Relaxed structures: C2/m Ga2O3(100) on P-1 Nb2Se9(010)

4 cells of Ga2O3(100) on 1 of Nb2Se9(010), with [02-1] along [100]; the film is strained by +1.2% and −3.1% in the plane and +1.4% along its normal. The learned potential PET-MAD placed the film on the substrate, for up to three pairs of terminations. DFT then relaxed up to 6 Å on each side of the interface, with the rest of the substrate held and the rest of the film rigid, and the same atoms of each slab alone.

The interface (64 Ga, 12 Nb, 96 O and 54 Se atoms), relaxed in r2SCAN+rVV10:
226
Lattice="8.2038 0 0 0.6349 8.4455 0 0 0 61.44" pbc="T T F"
Se 5.919 2.755 6.566
Se 3.917 5.504 7.362
Se 7.97 2.734 7.671
Nb 6.361 4.61 8.214
Se 6.463 7.165 8.472
Se 2.561 4.487 9.01
Se 8.48 5.777 9.078
Se 2.05 7.987 9.073
Se 3.445 0.721 9.162
Nb 4.154 6.569 9.79
Se 5.459 4.1 10.369
Se 6.905 1.44 11.35
Se 1.066 2.545 11.256
Nb 2.346 0.197 11.455
Se 5.186 7.364 12.146
Se 3.545 2.414 12.217
Se 3.222 6.121 12.226
Se 8.697 8.066 12.34
Se 7.018 4.42 13.475
Nb 8.126 2.039 13.617
Se 2.498 1.209 13.972
Se 0.849 4.329 14.587
Se 6.041 1.082 14.933
Se 4.393 4.202 15.547
Nb 6.968 3.372 15.903
Se 8.076 0.99 16.045
Se 7.032 5.791 17.179
Se 3.346 2.997 17.302
Se 4.303 7.735 17.294
Se 2.339 6.492 17.374
Se 8.226 3.973 18.14
Nb 4.53 5.217 18.087
Se 5.815 2.858 18.276
Se 1.404 1.2 19.513
Se 7.197 0.085 19.649
Nb 3.324 7.286 19.702
Se 5.515 6.011 20.415
Se 3.873 1.061 20.486
Se 3.551 4.769 20.494
Se 0.822 6.713 20.609
Se 7.346 3.068 21.744
Nb 0.251 0.686 21.885
Se 3.461 8.302 22.241
Se 1.178 2.976 22.856
Se 7.004 8.175 23.201
Se 4.721 2.849 23.816
Nb 7.296 2.019 24.172
Se 0.836 8.083 24.314
Se 7.36 4.438 25.448
Se 3.674 1.644 25.571
Se 4.631 6.382 25.563
Se 2.649 5.165 25.804
Nb 4.889 3.837 26.316
Se 0.353 2.616 26.4
Se 6.167 1.515 26.531
Se 2.399 8.348 27.431
Nb 3.766 6.072 28.088
Se 3.846 3.394 28.626
Se 5.859 4.598 28.711
Se 5.404 8.143 28.687
Se 7.682 6.764 28.9
Se 1.574 5.471 29.581
Nb 1.534 8.034 29.65
Se 7.383 1.376 29.878
Se 1.34 2.063 30.418
Se 4.072 7.267 30.413
O 1.505 8.297 32.719
O 7.521 6.284 32.845
O 3.168 2.108 32.866
O 1.48 3.967 32.915
O 5.336 4.193 32.859
O 3.656 6.022 32.916
O 5.859 8.137 32.903
O 7.431 1.771 32.974
Ga 1.177 1.975 32.966
Ga 3.405 4.054 33.14
Ga 5.607 6.152 33.127
Ga 7.787 8.262 33.104
Ga 4.165 0.893 33.827
Ga 6.369 2.999 33.836
Ga 8.58 5.122 33.822
Ga 2.562 7.219 33.812
O 3.665 8.285 34.847
O 1.212 1.917 34.915
O 5.25 1.958 34.883
O 7.464 4.077 34.868
O 1.464 6.187 34.879
O 3.421 4.049 35.023
O 5.611 6.16 35.016
O 7.834 8.246 34.996
Ga 0.085 0.913 35.962
Ga 2.266 2.992 35.97
Ga 4.49 5.129 36.034
Ga 6.704 7.237 36.019
Ga 5.326 1.873 36.829
Ga 7.538 3.983 36.827
Ga 1.539 6.093 36.829
Ga 3.737 8.218 36.821
O 7.24 2.07 36.889
O 1.238 4.171 36.894
O 3.44 6.305 36.92
O 5.646 8.408 36.906
O 3.287 1.847 37.001
O 5.515 3.958 37.016
O 7.721 6.07 37.015
O 1.72 8.198 37
O 5.175 2.041 38.829
O 7.385 4.153 38.829
O 1.391 6.264 38.829
O 3.6 8.376 38.829
O 1.241 1.861 38.944
O 3.451 3.973 38.944
O 5.661 6.084 38.944
O 7.87 8.195 38.944
Ga 3.151 2.058 38.989
Ga 5.361 4.169 38.989
Ga 7.571 6.28 38.989
Ga 1.576 8.392 38.989
Ga 6.181 0.901 39.888
Ga 8.391 3.013 39.888
Ga 2.397 5.124 39.888
Ga 4.607 7.236 39.888
O 3.257 1.938 40.932
O 7.268 1.977 40.92
O 5.467 4.049 40.932
O 1.274 4.088 40.92
O 3.483 6.199 40.92
O 7.676 6.16 40.932
O 1.682 8.272 40.932
O 5.693 8.311 40.92
Ga 2.137 0.899 41.964
Ga 4.347 3.01 41.964
Ga 6.556 5.121 41.964
Ga 0.562 7.233 41.964
Ga 7.376 1.855 42.862
O 1.082 2.051 42.907
Ga 1.382 3.966 42.862
O 3.291 4.162 42.907
Ga 3.592 6.078 42.862
O 5.501 6.274 42.907
Ga 5.801 8.189 42.862
O 7.711 8.385 42.907
O 5.351 1.869 43.022
O 7.561 3.98 43.022
O 1.567 6.092 43.022
O 3.776 8.203 43.022
O 7.23 2.037 44.852
O 1.236 4.149 44.852
O 3.445 6.26 44.852
O 5.655 8.371 44.852
O 3.296 1.857 44.967
Ga 5.206 2.054 45.013
O 5.506 3.968 44.967
Ga 7.416 4.165 45.013
O 7.715 6.08 44.967
Ga 1.421 6.276 45.013
O 1.721 8.191 44.967
Ga 3.631 8.388 45.013
Ga 8.236 0.897 45.911
Ga 2.242 3.009 45.911
Ga 4.452 5.12 45.911
Ga 6.661 7.231 45.911
O 1.119 1.972 46.944
O 3.328 4.084 46.944
O 5.538 6.195 46.944
O 7.748 8.306 46.944
O 5.312 1.933 46.955
O 7.521 4.045 46.955
O 1.527 6.156 46.955
O 3.737 8.267 46.955
Ga 4.192 0.894 47.987
Ga 6.401 3.006 47.987
Ga 0.407 5.117 47.987
Ga 2.617 7.228 47.987
Ga 1.227 1.851 48.886
O 3.136 2.047 48.931
Ga 3.437 3.962 48.886
O 5.346 4.158 48.931
Ga 5.647 6.074 48.886
O 7.556 6.269 48.931
Ga 7.856 8.185 48.886
O 1.562 8.381 48.931
O 7.406 1.865 49.046
O 1.412 3.976 49.046
O 3.621 6.088 49.046
O 5.831 8.199 49.046
O 1.079 2.052 50.866
O 3.289 4.164 50.866
O 5.498 6.275 50.866
O 7.708 8.387 50.866
O 5.358 1.827 50.956
O 7.568 3.938 50.956
O 1.574 6.05 50.956
O 3.784 8.161 50.956
Ga 7.262 2.029 51.062
Ga 1.268 4.14 51.062
Ga 3.477 6.251 51.062
Ga 5.687 8.363 51.062
Ga 2.1 0.887 51.855
Ga 4.31 2.998 51.855
Ga 6.519 5.11 51.855
Ga 8.729 7.221 51.855
O 3.184 1.966 52.861
O 5.393 4.078 52.861
O 7.603 6.189 52.861
O 1.609 8.3 52.861
O 7.329 1.943 53.024
O 1.335 4.055 53.024
O 3.545 6.166 53.024
O 5.755 8.277 53.024
Ga 6.216 0.895 54.083
Ga 8.426 3.007 54.083
Ga 2.432 5.118 54.083
Ga 4.642 7.23 54.083
Ga 3.209 1.954 54.756
Ga 5.419 4.065 54.756
Ga 7.628 6.177 54.756
Ga 1.634 8.288 54.756
O 1.277 1.813 55.024
O 5.145 2.09 55.003
O 3.487 3.925 55.024
O 7.354 4.201 55.003
O 5.697 6.036 55.024
O 1.36 6.313 55.003
O 7.906 8.147 55.024
O 3.57 8.424 55.003

The strained slab of C2/m Ga2O3(100) alone (64 Ga and 96 O atoms), relaxed in r2SCAN+rVV10:
160
Lattice="8.2038 0 0 0.6349 8.4455 0 0 0 35.84" pbc="T T F"
O 0.905 0.046 6.841
O 3.115 2.157 6.841
O 5.325 4.269 6.841
O 7.534 6.38 6.841
O 7.45 1.884 6.863
O 1.456 3.995 6.863
O 3.665 6.107 6.863
O 5.875 8.218 6.863
Ga 1.182 2.019 7.098
Ga 3.392 4.13 7.098
Ga 5.602 6.242 7.098
Ga 7.811 8.353 7.098
Ga 4.17 0.966 7.785
Ga 6.379 3.077 7.785
Ga 8.589 5.189 7.785
Ga 2.595 7.3 7.785
O 5.266 2.03 8.84
O 7.475 4.142 8.84
O 1.481 6.253 8.84
O 3.691 8.365 8.84
O 1.205 2.008 8.991
O 3.415 4.119 8.991
O 5.625 6.23 8.991
O 7.834 8.342 8.991
Ga 0.08 0.974 9.995
Ga 2.29 3.085 9.995
Ga 4.5 5.196 9.995
Ga 6.709 7.308 9.995
Ga 5.334 1.947 10.804
Ga 7.544 4.058 10.804
Ga 1.55 6.17 10.804
Ga 3.759 8.281 10.804
O 5.028 0.036 10.892
O 7.237 2.148 10.892
O 1.244 4.259 10.892
O 3.454 6.37 10.892
O 3.311 1.92 10.989
O 5.521 4.031 10.989
O 7.731 6.143 10.989
O 1.736 8.254 10.989
O 5.186 2.108 12.812
O 7.396 4.219 12.812
O 1.402 6.331 12.812
O 3.611 8.442 12.812
O 1.253 1.928 12.927
O 3.462 4.039 12.927
O 5.672 6.15 12.927
O 7.882 8.262 12.927
Ga 0.953 0.013 12.972
Ga 3.162 2.124 12.972
Ga 5.372 4.236 12.972
Ga 7.582 6.347 12.972
Ga 6.193 0.968 13.871
Ga 8.402 3.079 13.871
Ga 2.408 5.191 13.871
Ga 4.618 7.302 13.871
O 3.268 2.004 14.915
O 7.279 2.043 14.903
O 5.478 4.115 14.915
O 1.285 4.154 14.903
O 7.688 6.227 14.915
O 3.495 6.266 14.903
O 1.694 8.338 14.915
O 5.704 8.377 14.903
Ga 2.148 0.965 15.947
Ga 4.358 3.076 15.947
Ga 6.568 5.188 15.947
Ga 0.574 7.299 15.947
Ga 7.388 1.922 16.846
Ga 1.393 4.033 16.846
Ga 3.603 6.144 16.846
Ga 5.813 8.256 16.846
O 7.087 0.006 16.89
O 1.093 2.117 16.89
O 3.303 4.229 16.89
O 5.512 6.34 16.89
O 5.362 1.935 17.005
O 7.572 4.047 17.005
O 1.578 6.158 17.005
O 3.788 8.27 17.005
O 7.241 2.104 18.835
O 1.247 4.215 18.835
O 3.457 6.326 18.835
O 5.666 8.438 18.835
Ga 3.008 0.009 18.996
O 3.307 1.923 18.95
Ga 5.217 2.12 18.996
O 5.517 4.035 18.95
Ga 7.427 4.231 18.996
O 7.727 6.146 18.95
Ga 1.433 6.343 18.996
O 1.733 8.258 18.95
Ga 8.248 0.964 19.895
Ga 2.253 3.075 19.895
Ga 4.463 5.186 19.895
Ga 6.673 7.298 19.895
O 1.13 2.039 20.927
O 5.323 2 20.938
O 7.533 4.111 20.938
O 3.34 4.15 20.927
O 1.539 6.223 20.938
O 5.549 6.262 20.927
O 3.748 8.334 20.938
O 7.759 8.373 20.927
Ga 4.203 0.961 21.97
Ga 6.413 3.072 21.97
Ga 0.419 5.184 21.97
Ga 2.628 7.295 21.97
O 0.938 0.002 22.914
Ga 1.239 1.917 22.869
O 3.148 2.113 22.914
Ga 3.448 4.029 22.869
O 5.357 4.224 22.914
Ga 5.658 6.14 22.869
O 7.567 6.336 22.914
Ga 7.868 8.251 22.869
O 7.417 1.931 23.029
O 1.423 4.043 23.029
O 3.633 6.154 23.029
O 5.842 8.265 23.029
O 7.085 0.008 24.849
O 1.091 2.119 24.849
O 3.3 4.23 24.849
O 5.51 6.342 24.849
O 5.37 1.893 24.939
O 7.579 4.005 24.939
O 1.585 6.116 24.939
O 3.795 8.227 24.939
Ga 7.273 2.095 25.045
Ga 1.279 4.207 25.045
Ga 3.489 6.318 25.045
Ga 5.698 8.429 25.045
Ga 2.111 0.954 25.838
Ga 4.321 3.065 25.838
Ga 6.531 5.176 25.838
Ga 8.741 7.288 25.838
O 3.195 2.033 26.843
O 5.405 4.144 26.843
O 7.614 6.255 26.843
O 1.62 8.367 26.843
O 7.341 2.01 27.007
O 1.347 4.121 27.007
O 3.556 6.232 27.007
O 5.766 8.344 27.007
Ga 6.228 0.962 28.066
Ga 0.234 3.073 28.066
Ga 2.443 5.185 28.066
Ga 4.653 7.296 28.066
Ga 3.221 2.02 28.739
Ga 5.43 4.132 28.739
Ga 7.64 6.243 28.739
Ga 1.646 8.354 28.739
O 2.946 0.045 28.986
O 1.289 1.88 29.007
O 5.156 2.156 28.986
O 3.498 3.991 29.007
O 7.366 4.268 28.986
O 5.708 6.103 29.007
O 1.372 6.379 28.986
O 7.918 8.214 29.007
